Relaxed surfaces of KSe4Hf2 (Cmcm)

Miller indices refer to the conventional cell with roughly a = 3.8 Å, b = 17.1 Å, c = 12.4 Å. A slab's termination, or an adsorbate's site, needn't be the most stable one. Unless it was free, the lattice is the bulk crystal's, which may come from another functional.

A (021) slab (16 Hf, 8 K and 32 Se atoms, net moment 4.7 μB), relaxed in r2SCAN+rVV10:
56
Lattice="7.6457 0 0 1.9114 14.958 0 0 0 29.5995" pbc="T T F"
K 1.909 14.665 8.003
Se 7.648 8.449 8.942
Se 3.82 8.451 8.937
Se 3.823 4.77 9.022
Se 7.645 4.771 9.017
Hf 1.913 6.729 9.444
Hf 5.732 6.733 9.444
Se 1.9 1.588 9.831
Se 5.745 1.59 9.831
Se 1.911 13.3 10.809
Se 5.735 13.301 10.787
Hf 1.91 4.073 10.911
Hf 5.736 4.078 10.91
K 5.733 9.99 11.191
K 1.913 9.934 11.258
Hf 3.823 0.8 11.509
Hf 7.645 0.837 11.602
Se 1.912 6.535 11.924
Se 5.733 6.542 11.921
Se 3.824 3.301 12.618
Se 7.644 3.338 12.644
Hf 5.735 13.25 13.365
Hf 1.91 13.264 13.381
Se 1.924 0.265 13.459
Se 5.721 0.266 13.461
Se 3.823 11.362 13.52
Se 7.645 11.357 13.514
K 1.926 4.882 14.805
K 5.719 4.915 14.795
Se 1.925 9.531 16.138
Se 5.722 9.532 16.14
Se 1.912 13.398 16.085
Se 5.734 13.393 16.079
Hf 3.822 11.505 16.234
Hf 7.647 11.491 16.218
Se 3.822 6.496 16.982
Se 7.647 6.459 16.956
Se 1.913 3.255 17.679
Se 5.733 3.262 17.675
Hf 7.647 8.96 17.998
Hf 3.822 8.997 18.09
K 7.644 14.821 18.342
K 3.824 14.765 18.408
Hf 1.91 5.719 18.689
Hf 5.736 5.724 18.688
Se 3.822 11.454 18.812
Se 7.646 11.455 18.791
Se 1.9 8.207 19.768
Se 5.746 8.209 19.768
Hf 1.913 3.064 20.156
Hf 5.732 3.068 20.155
Se 3.823 5.027 20.577
Se 7.646 5.026 20.582
Se 3.826 1.346 20.662
Se 7.643 1.348 20.658
K 7.649 10.09 21.596

A (010) slab (16 Hf, 8 K and 32 Se atoms, net moment 3.4 μB), relaxed in r2SCAN+rVV10:
56
Lattice="7.6457 0 0 0 12.2666 0 0 0 32.6798" pbc="T T F"
K 0 6.41 7.967
K 3.823 11.99 7.967
Se 0 9.204 9.292
Se 3.823 9.196 9.292
Se 1.912 0.109 10.416
Se 5.734 0.109 10.416
Se 1.911 6.024 10.416
Se 5.734 6.024 10.416
Hf 3.823 7.651 11.336
Hf 0 10.749 11.336
Hf 0 7.662 11.416
Hf 3.823 10.738 11.416
Se 0 3.066 11.508
Se 3.823 3.067 11.508
Se 1.911 9.2 12.593
Se 5.734 9.2 12.593
Hf 1.913 1.528 12.732
Hf 5.733 1.528 12.732
Hf 1.91 4.605 12.732
Hf 5.736 4.605 12.732
Se 0 6.23 13.711
Se 3.823 6.246 13.675
Se 0 12.154 13.675
Se 3.823 12.169 13.711
Se 1.911 3.067 14.812
Se 5.734 3.067 14.812
K 1.897 0 16.34
K 5.748 0 16.34
K 1.926 6.133 16.34
K 5.72 6.133 16.34
Se 1.911 9.2 17.868
Se 5.734 9.2 17.868
Se 0 0.113 19.005
Se 3.823 0.097 18.969
Se 0 6.036 18.969
Se 3.823 6.02 19.005
Hf 1.91 7.662 19.948
Hf 5.736 7.662 19.948
Hf 1.913 10.738 19.948
Hf 5.733 10.738 19.948
Se 1.911 3.067 20.087
Se 5.734 3.067 20.087
Se 0 9.201 21.172
Se 3.823 9.199 21.172
Hf 0 1.518 21.344
Hf 3.823 1.528 21.264
Hf 0 4.605 21.264
Hf 3.823 4.615 21.344
Se 1.911 6.243 22.264
Se 5.734 6.243 22.264
Se 1.912 12.157 22.264
Se 5.734 12.157 22.264
Se 0 3.063 23.388
Se 3.823 3.07 23.388
K 3.823 0.277 24.713
K 0 5.857 24.713

A (112) slab (16 Hf, 8 K and 32 Se atoms, net moment 3.7 μB), relaxed in r2SCAN+rVV10 with the first 18 atoms held:
56
Lattice="8.7707 0 0 1.6662 14.3579 0 0 0 28.5602" pbc="T T F"
Hf 2.685 1.582 12.56
K 7.938 3.301 12.686
K 8.771 10.48 12.686
Hf 4.419 5.02 12.813
Se 5.141 13.521 13.588
Se 4.94 2.549 13.738
Se 5.774 9.892 13.838
Se 6.453 6.093 13.997
Hf 3.518 11.383 14.155
Hf 4.419 7.638 14.405
Se 10.256 12.928 14.563
Se 2.164 9.129 14.723
Se 1.331 2.114 14.822
Se 2.797 5.5 14.973
Hf 3.518 14.001 15.748
K 7.104 1.362 15.874
K 7.938 8.541 15.874
Hf 3.586 3.081 16
Se 1.348 3.009 7.907
Se 3.427 5.771 8.035
Se 3.579 12.928 8.38
Se 4.434 9.211 8.714
K 1.4 10.596 8.734
Hf 1.609 0.872 9.183
K 9.002 5.768 9.232
Hf 3.359 3.644 9.501
Hf 4.946 6.923 9.757
Se 4.012 1.161 10.165
Se 5.755 4.459 10.475
Se 6.732 11.884 10.544
Se 7.221 8.005 10.648
Hf 4.478 13.151 10.998
Hf 5.375 9.818 11.077
Se 0.523 0.449 11.452
Se 3.001 11.021 11.566
Se 2.086 4.128 11.673
Se 3.563 7.465 11.807
Se 4.374 11.556 16.753
Se 4.186 0.535 16.887
Se 4.937 8 16.994
Se 5.749 4.213 17.108
Hf 2.563 9.203 17.483
Hf 3.46 5.87 17.562
Se 9.487 11.016 17.912
Se 1.206 7.136 18.016
Se 0.516 0.204 18.085
Se 2.26 3.502 18.396
Hf 2.991 12.098 18.803
Hf 2.912 1.019 19.059
K 7.706 13.252 19.328
Hf 4.663 3.791 19.377
K 6.538 8.425 19.826
Se 3.504 9.81 19.846
Se 4.359 6.093 20.18
Se 4.51 13.25 20.525
Se 4.924 1.654 20.654

A (130) slab (16 Hf, 8 K and 32 Se atoms, net moment 3.9 μB), relaxed in r2SCAN+rVV10:
56
Lattice="10.3031 0 0 0 12.2666 0 0 0 29.7467" pbc="T T F"
Se 3.305 3.067 7.625
Se 3.092 9.2 9.155
Hf 3.26 1.467 9.592
Hf 3.26 4.667 9.592
K 8.386 0.287 9.836
K 8.386 5.846 9.836
Se 1.271 6.175 10.014
Se 1.271 12.225 10.014
Se 5.186 6.143 10.094
Se 5.186 12.257 10.094
Se 9.722 3.067 10.904
Hf 3.222 7.733 11.243
Hf 3.222 10.667 11.243
Se 3.172 3.067 11.615
Hf 1.009 1.486 12.238
Hf 1.009 4.647 12.238
Se 1.096 9.2 12.21
Se 4.986 9.2 12.467
Se 9.366 6.226 13.122
Se 9.366 12.174 13.122
K 6.088 0.057 13.211
K 6.088 6.077 13.211
Se 2.854 0.038 13.485
Se 2.854 6.096 13.485
Se 7.324 3.067 14.02
Se 0.842 3.067 14.501
Hf 0.936 7.682 14.515
Hf 0.936 10.718 14.515
Hf 9.032 1.549 15.232
Hf 9.032 4.585 15.232
Se 9.126 9.2 15.246
Se 2.644 9.2 15.727
Se 7.114 6.171 16.262
Se 7.114 12.229 16.262
K 3.88 6.19 16.536
K 3.88 12.21 16.536
Se 0.602 0.092 16.625
Se 0.602 6.041 16.625
Se 4.982 3.067 17.28
Se 8.872 3.067 17.537
Hf 8.959 7.62 17.509
Hf 8.959 10.78 17.509
Se 6.797 9.2 18.132
Hf 6.746 1.6 18.504
Hf 6.746 4.533 18.504
Se 0.246 9.2 18.843
Se 4.782 0.01 19.653
Se 8.697 0.042 19.733
Se 4.782 6.124 19.653
Se 8.697 6.091 19.733
K 1.582 6.42 19.91
K 1.582 11.98 19.91
Hf 6.708 7.6 20.154
Hf 6.708 10.8 20.154
Se 6.876 3.067 20.591
Se 6.663 9.2 22.122

A (111) slab (12 Hf, 6 K and 24 Se atoms, net moment 1.8 μB), relaxed in r2SCAN+rVV10 with the first 14 atoms held:
42
Lattice="8.7707 0 0 0.8331 12.8215 0 0 0 25.8062" pbc="T T F"
Se 2.797 7.48 11.349
K 7.938 10.65 11.466
Se 3.474 0.998 11.583
Se 1.331 4.163 12.045
Se 8.589 0.666 12.676
Se 4.94 10.366 12.728
Hf 2.685 11.89 12.665
Hf 3.586 5.393 12.946
K 7.104 3.697 13.251
Hf 1.852 2 13.556
Se 5.62 6.727 13.826
Hf 3.586 8.325 13.838
Se 1.331 9.848 13.775
Se 4.107 3.23 14.457
K 7.007 0.495 7.616
Se 3.641 8.453 7.909
Se 4.208 1.937 8.046
Se 2.306 5.134 8.219
Se 5.796 11.372 8.992
Se 0.751 1.677 9.121
Hf 2.866 0.156 9.293
Hf 4.152 6.543 9.441
K 8.124 5.15 9.484
Hf 2.734 3.264 9.819
Hf 4.485 9.565 10.145
Se 6.357 7.711 10.23
Se 2.198 10.942 10.152
Se 4.956 4.32 10.818
Se 1.979 6.35 14.912
Se 3.546 12.696 15.079
Se 0.375 3.243 15.553
K 7.618 8.211 15.797
Hf 2.099 10.661 16.126
Se 4.518 9.506 16.17
Hf 2.741 4.221 16.4
K 5.448 0.962 16.713
Hf 1.183 1.132 16.71
Hf 3.094 7.524 16.934
Se 9.07 12.21 17.296
Se 1.227 8.876 17.898
Se 4.185 5.566 18.063
Se 2.802 2.279 18.235

A (131) slab (16 Hf, 8 K and 32 Se atoms, net moment 3.3 μB), relaxed in r2SCAN+rVV10 with the first 19 atoms held:
56
Lattice="10.3031 0 0 2.1276 12.6711 0 0 0 28.0361" pbc="T T F"
Se 7.181 9.423 12.344
Hf 6.915 1.561 12.501
Hf 9.101 4.742 12.46
K 3.92 9.487 12.481
Se 10.963 9.55 12.617
Hf 9.101 7.708 13.228
Se 7.01 5.999 13.716
Se 5.053 2.875 13.929
K 1.793 2.753 14.018
Se 10.832 5.934 13.967
Se 8.835 2.631 14.107
Se 5.184 12.243 14.069
Se 9.006 12.178 14.32
Hf 6.915 10.469 14.808
Se 5.053 8.627 15.419
Hf 6.973 3.945 15.535
Hf 4.788 0.765 15.576
K 1.793 8.691 15.555
Se 8.835 8.754 15.692
Se 9.781 4.276 7.551
Se 7.638 0.897 7.859
Se 0.975 0.842 8.529
K 5.713 11.481 8.685
Hf 11.42 11.965 9.03
Hf 9.219 2.357 9.208
Se 9.374 10.195 9.232
Se 2.835 10.009 9.421
Hf 10.772 5.345 9.564
Se 2.574 6.63 9.607
K 4.076 3.432 10.188
Hf 11.15 8.629 10.22
Se 9.067 6.867 10.658
Se 7.317 3.573 10.764
Se 5.193 0.395 10.95
Se 0.711 3.359 11.108
Se 9.066 0.281 11.373
Hf 8.973 11.28 11.774
Hf 7.049 6.886 16.259
Se 4.815 5.23 16.685
Se 2.825 2.139 16.895
K 9.829 1.72 17.093
Se 8.679 5.069 17.107
Se 6.557 1.925 17.316
Se 6.949 11.325 17.386
Hf 4.887 9.548 17.821
Hf 3.142 0.201 18.491
Se 3.162 11.577 18.467
Se 2.909 8.176 18.616
Hf 4.519 3.275 18.716
Se 6.664 7.989 18.815
Hf 4.639 6.193 19.06
K 10.314 6.739 19.197
Se 2.563 4.745 19.612
Se 6.256 4.55 20.219
Se 4.025 1.317 20.535
K 7.184 1.536 20.626

A (151) slab (20 Hf, 10 K and 40 Se atoms, net moment 5.8 μB), relaxed in r2SCAN+rVV10 with the first 31 atoms held:
70
Lattice="12.8485 0 0 -2.8435 12.511 0 0 0 29.572" pbc="T T F"
Hf 3.253 1.193 12.108
K 3.581 6.654 12.289
Hf 3.908 12.115 12.469
Se 0.653 4.948 12.774
Se 8.959 11.146 12.877
Se 4.241 3.535 12.988
Hf 9.677 0.269 13.093
Se 7.646 2.113 13.129
K 9.436 7.985 13.537
Se 1.222 1.346 13.946
Hf 12.039 3.19 13.982
Se 1.783 12.435 14.087
Se 9.914 4.824 14.198
Se 5.371 11.022 14.301
Hf 2.116 3.855 14.606
K 2.443 9.316 14.786
Hf 5.614 2.266 14.966
Se -0.484 7.61 15.271
Se 10.665 1.297 15.374
Se 3.103 6.197 15.485
Hf 8.54 2.931 15.59
Se 6.509 4.775 15.626
K 8.299 10.647 16.035
Se 0.084 4.008 16.443
Hf 10.901 5.852 16.479
Se 3.489 2.586 16.584
Se 8.776 7.486 16.695
Se 7.077 1.173 16.798
Hf 0.978 6.517 17.103
K 1.306 11.978 17.283
Hf 4.477 4.928 17.464
K 0.967 1.364 7.365
Se -0.067 11.418 7.645
Se 3.522 9.937 7.954
Se 9.324 11.838 9.198
Hf -1.394 10.109 9.433
Se 0.416 8.291 9.525
Hf 1.546 10.687 9.551
Hf 4.757 9.819 10.093
Se 1.804 2.278 10.229
Se 9.704 8.278 10.241
Se 5.28 0.665 10.41
K -1.199 5.66 10.435
K 6.461 3.672 10.619
Se 5.984 11.99 10.633
Se 6.345 8.012 10.745
Hf 8.047 10.172 10.671
Hf 0.32 0.606 11.493
Se -0.495 11.171 11.581
Se 11.048 2.187 11.669
Se 2.854 9.736 11.752
Se 2.008 8.909 17.844
Se 9.519 3.936 17.876
Se 5.4 7.471 17.952
Hf 7.416 5.523 18.108
Hf 9.657 8.445 18.92
Se -1.108 6.606 18.959
Se 2.45 5.461 19.133
Se -1.452 10.521 19.077
Se 8.008 10.344 19.248
K 8.96 0.586 19.253
Se 5.947 3.857 19.343
Hf 0.163 8.718 19.564
Hf 3.386 7.939 20.011
Hf 6.309 8.503 20.126
Se 4.503 10.329 20.061
Se 8.403 6.771 20.369
K 3.849 4.202 21.697
Se 1.436 8.549 21.68
Se 5.026 7.098 21.846

A (131) slab (16 Hf, 8 K and 32 Se atoms, net moment 3.6 μB), relaxed in r2SCAN+rVV10 with the first 20 atoms held:
56
Lattice="10.3031 0 0 2.1276 12.6711 0 0 0 28.2494" pbc="T T F"
Se 7.181 9.423 12.344
Hf 6.915 1.561 12.501
Hf 9.101 4.742 12.46
K 3.92 9.487 12.481
Se 10.963 9.55 12.617
Hf 9.101 7.708 13.228
Se 7.01 5.999 13.716
Se 5.053 2.875 13.929
K 1.793 2.753 14.018
Se 10.832 5.934 13.967
Se 8.835 2.631 14.107
Se 5.184 12.243 14.069
Se 9.006 12.178 14.32
Hf 6.915 10.469 14.808
Se 5.053 8.627 15.419
Hf 6.973 3.945 15.535
Hf 4.788 0.765 15.576
K 1.793 8.691 15.555
Se 8.835 8.754 15.692
Hf 6.973 6.912 16.303
K 6.738 3.745 7.372
Se 8.558 1.034 7.471
Se 9.926 4.245 7.744
Hf 10.976 11.833 9.113
Se 9.121 10.093 9.225
Se 2.656 10.287 9.176
K 5.909 10.78 9.323
Hf 9.205 2.432 9.627
Hf 10.963 5.376 9.717
Se 2.719 6.851 9.716
Hf 11.087 8.628 10.214
Se 7.208 3.645 10.724
Se 9.094 6.849 10.656
Se 5.319 0.432 10.799
Se 0.842 3.316 11.18
Se 9.075 0.353 11.366
Hf 9.022 11.295 11.773
K 4.401 5.163 11.882
Se 4.779 5.214 16.556
Se 2.88 1.986 17.012
Se 8.699 5.119 17.028
Se 6.591 1.935 17.25
Se 3.162 11.586 17.246
Se 7.005 11.34 17.378
K 9.848 1.933 17.609
Hf 4.575 9.524 18.021
Se 2.667 8.028 18.646
Se 6.525 7.871 18.732
Hf 5.154 12.513 18.695
Hf 4.62 2.973 18.799
Hf 4.469 6.109 18.932
Se 2.53 4.536 19.394
K 10.13 6.56 19.501
Se 6.136 4.59 20.104
Se 4.901 10.628 20.326
Se 4.244 1.218 20.493
